Relaxed surfaces of Li7Hf14N18 (P-31m)

Miller indices refer to the conventional cell with roughly a = 5.5 Å, c = 16.1 Å. A slab's termination, or an adsorbate's site, needn't be the most stable one. Unless it was free, the lattice is the bulk crystal's, which may come from another functional.

A (0001) slab (14 Hf, 7 Li and 18 N atoms), relaxed in r2SCAN:
39
Lattice="5.5116 0 0 -2.7558 4.7732 0 0 0 29.7809" pbc="T T F"
Li 3.663 0 7.443
Li 0.925 1.601 7.443
Li -1.831 3.172 7.443
N 1.833 0 8.377
N -0.916 1.587 8.377
N 1.839 3.186 8.377
Hf 0 0 9.542
Hf 2.756 1.591 9.59
Hf 0 3.182 9.59
N 3.668 0 10.852
N 0.922 1.596 10.852
N -1.834 3.177 10.852
Hf 1.784 0 12.262
Hf -0.892 1.545 12.262
Hf 1.864 3.228 12.262
N 3.62 0 13.604
N 0.946 1.638 13.604
N -1.81 3.135 13.604
Li 0 0 14.89
Hf 2.756 1.591 14.89
Hf 0 3.182 14.89
N 1.891 0 16.177
N -0.946 1.638 16.177
N 1.81 3.135 16.177
Hf 3.728 0 17.519
Hf 0.892 1.545 17.519
Hf -1.864 3.228 17.519
N 1.843 0 18.929
N -0.922 1.596 18.929
N 1.834 3.177 18.929
Hf 0 0 20.238
Hf 2.756 1.591 20.191
Hf 0 3.182 20.191
N 3.679 0 21.403
N 0.916 1.587 21.403
N -1.839 3.186 21.403
Li 1.849 0 22.338
Li -0.925 1.601 22.338
Li 1.831 3.172 22.338

A (0001) slab with CO added as an adsorbate (1 C, 42 Hf, 21 Li, 54 N and 1 O atoms), relaxed in r2SCAN with the first 63 atoms held:
119
Lattice="0 9.5464 0 -8.2674 4.7732 0 0 0 29.7809" pbc="T T F"
Li -1.831 3.172 6.193
Li -4.605 4.773 6.193
Li -7.343 6.375 6.193
Li -1.831 6.375 6.193
Li -4.587 7.945 6.193
Li -7.361 9.546 6.193
Li -1.849 9.546 6.193
Li -4.587 11.148 6.193
Li -7.343 12.718 6.193
N -0.916 1.587 7.127
N -3.672 3.186 7.127
N -6.434 4.773 7.127
N -0.923 4.773 7.127
N -3.672 6.361 7.127
N -6.428 7.959 7.127
N -0.916 7.959 7.127
N -3.679 9.546 7.127
N -6.428 11.134 7.127
Hf 0 0 8.292
Hf -2.756 1.591 8.34
Hf -5.512 3.182 8.34
Hf 0 3.182 8.34
Hf -2.756 4.773 8.292
Hf -5.512 6.364 8.34
Hf 0 6.364 8.34
Hf -2.756 7.955 8.34
Hf -5.512 9.546 8.292
N -1.834 3.177 9.602
N -4.599 4.773 9.602
N -7.346 6.369 9.602
N -1.834 6.369 9.602
N -4.59 7.95 9.602
N -7.355 9.546 9.602
N -1.843 9.546 9.602
N -4.59 11.143 9.602
N -7.346 12.723 9.602
Hf -0.892 1.545 11.012
Hf -3.648 3.228 11.012
Hf -6.484 4.773 11.012
Hf -0.972 4.773 11.012
Hf -3.648 6.318 11.012
Hf -6.403 8.002 11.012
Hf -0.892 8.002 11.012
Hf -3.728 9.546 11.012
Hf -6.403 11.091 11.012
N -1.81 3.135 12.354
N -4.647 4.773 12.354
N -7.322 6.411 12.354
N -1.81 6.411 12.354
N -4.566 7.908 12.354
N -7.403 9.546 12.354
N -1.891 9.546 12.354
N -4.566 11.184 12.354
N -7.322 12.682 12.354
Li 0 0 13.64
Hf -2.756 1.591 13.64
Hf -5.512 3.182 13.64
Hf 0 3.182 13.64
Li -2.756 4.773 13.64
Hf -5.512 6.364 13.64
Hf 0 6.364 13.64
Hf -2.756 7.955 13.64
Li -5.512 9.546 13.64
N -0.947 1.638 14.927
N -3.702 3.134 14.928
N -6.376 4.772 14.926
N -0.865 4.773 14.927
N -3.702 6.411 14.927
N -6.457 7.909 14.927
N -0.946 7.908 14.927
N -3.621 9.548 14.928
N -6.456 11.184 14.927
Hf -1.864 3.227 16.268
Hf -4.541 4.774 16.268
Hf -7.374 6.319 16.27
Hf -1.862 6.32 16.266
Hf -4.618 7.999 16.269
Hf -7.299 9.547 16.268
Hf -1.786 9.545 16.269
Hf -4.619 11.091 16.268
Hf -7.376 12.772 16.269
N -0.925 1.596 17.675
N -3.677 3.176 17.68
N -6.422 4.769 17.676
N -0.914 4.774 17.677
N -3.678 6.368 17.677
N -0.921 7.95 17.678
N -6.432 7.952 17.676
N -3.67 9.548 17.68
N -6.432 11.143 17.68
Hf -2.751 1.59 18.945
Hf -5.513 3.183 18.939
Hf -0.003 3.18 18.933
Hf -5.511 6.363 18.937
Hf -0.001 6.364 18.936
Hf -2.755 7.954 18.932
Hf 0 0 18.991
Hf -2.754 4.773 18.982
Hf -5.513 9.542 18.986
N -7.347 6.363 20.123
N -1.834 9.546 20.144
N -1.841 3.188 20.153
N -4.587 4.773 20.155
N -1.839 6.361 20.159
N -4.596 7.957 20.16
N -7.347 9.545 20.153
N -4.595 11.133 20.163
N -7.351 12.731 20.155
Li -0.905 1.616 21.149
Li -3.678 3.174 21.064
Li -6.41 4.769 21.117
Li -0.901 4.765 21.071
Li -3.683 6.375 21.066
Li -6.462 7.939 21.09
Li -0.923 7.962 21.078
Li -3.658 9.542 21.068
Li -6.44 11.146 21.066
C -7.76 6.039 22.784
O -6.841 5.438 23.177

A (0001) slab with CO added as an adsorbate (1 C, 42 Hf, 21 Li, 54 N and 1 O atoms), relaxed in r2SCAN with the first 63 atoms held:
119
Lattice="0 9.5464 0 -8.2674 4.7732 0 0 0 29.7809" pbc="T T F"
Li -1.831 3.172 6.193
Li -4.605 4.773 6.193
Li -7.343 6.375 6.193
Li -1.831 6.375 6.193
Li -4.587 7.945 6.193
Li -7.361 9.546 6.193
Li -1.849 9.546 6.193
Li -4.587 11.148 6.193
Li -7.343 12.718 6.193
N -0.916 1.587 7.127
N -3.672 3.186 7.127
N -6.434 4.773 7.127
N -0.923 4.773 7.127
N -3.672 6.361 7.127
N -6.428 7.959 7.127
N -0.916 7.959 7.127
N -3.679 9.546 7.127
N -6.428 11.134 7.127
Hf 0 0 8.292
Hf -2.756 1.591 8.34
Hf -5.512 3.182 8.34
Hf 0 3.182 8.34
Hf -2.756 4.773 8.292
Hf -5.512 6.364 8.34
Hf 0 6.364 8.34
Hf -2.756 7.955 8.34
Hf -5.512 9.546 8.292
N -1.834 3.177 9.602
N -4.599 4.773 9.602
N -7.346 6.369 9.602
N -1.834 6.369 9.602
N -4.59 7.95 9.602
N -7.355 9.546 9.602
N -1.843 9.546 9.602
N -4.59 11.143 9.602
N -7.346 12.723 9.602
Hf -0.892 1.545 11.012
Hf -3.648 3.228 11.012
Hf -6.484 4.773 11.012
Hf -0.972 4.773 11.012
Hf -3.648 6.318 11.012
Hf -6.403 8.002 11.012
Hf -0.892 8.002 11.012
Hf -3.728 9.546 11.012
Hf -6.403 11.091 11.012
N -1.81 3.135 12.354
N -4.647 4.773 12.354
N -7.322 6.411 12.354
N -1.81 6.411 12.354
N -4.566 7.908 12.354
N -7.403 9.546 12.354
N -1.891 9.546 12.354
N -4.566 11.184 12.354
N -7.322 12.682 12.354
Li 0 0 13.64
Hf -2.756 1.591 13.64
Hf -5.512 3.182 13.64
Hf 0 3.182 13.64
Li -2.756 4.773 13.64
Hf -5.512 6.364 13.64
Hf 0 6.364 13.64
Hf -2.756 7.955 13.64
Li -5.512 9.546 13.64
N -0.945 1.638 14.927
N -3.701 3.136 14.927
N -6.376 4.774 14.927
N -0.864 4.774 14.928
N -3.701 6.412 14.928
N -6.457 7.909 14.927
N -0.946 7.907 14.927
N -3.621 9.545 14.928
N -6.458 11.183 14.928
Hf -1.863 3.226 16.267
Hf -4.542 4.772 16.267
Hf -7.375 6.319 16.268
Hf -1.864 6.318 16.269
Hf -4.621 8 16.268
Hf -7.296 9.545 16.268
Hf -1.786 9.548 16.269
Hf -4.619 11.093 16.267
Hf -7.373 12.774 16.27
N -0.92 1.596 17.677
N -3.677 3.177 17.676
N -6.425 4.774 17.678
N -0.911 4.774 17.678
N -3.677 6.371 17.678
N -0.922 7.949 17.675
N -6.433 7.951 17.681
N -3.669 9.544 17.678
N -6.435 11.141 17.678
Hf -2.756 1.591 18.932
Hf -5.511 3.182 18.932
Hf -0.002 3.182 18.938
Hf -5.511 6.362 18.938
Hf -0.002 6.368 18.948
Hf -2.751 7.956 18.947
Hf -2.756 4.772 18.982
Hf -5.511 9.548 18.988
Hf -0.003 9.542 18.993
N -1.841 6.358 20.14
N -1.836 9.549 20.137
N -7.347 12.731 20.138
N -1.84 3.185 20.156
N -4.589 4.773 20.155
N -7.352 6.359 20.158
N -4.593 7.958 20.158
N -7.346 9.547 20.158
N -4.595 11.134 20.155
Li -0.928 1.591 21.08
Li -3.681 3.17 21.069
Li -6.425 4.765 21.08
Li -0.909 4.782 21.08
Li -3.671 6.378 21.08
Li -6.437 7.943 21.073
Li -3.65 9.543 21.082
Li -6.444 11.157 21.081
Li -0.923 7.949 21.164
C -0.906 8.003 23.335
O -0.899 8.021 24.481
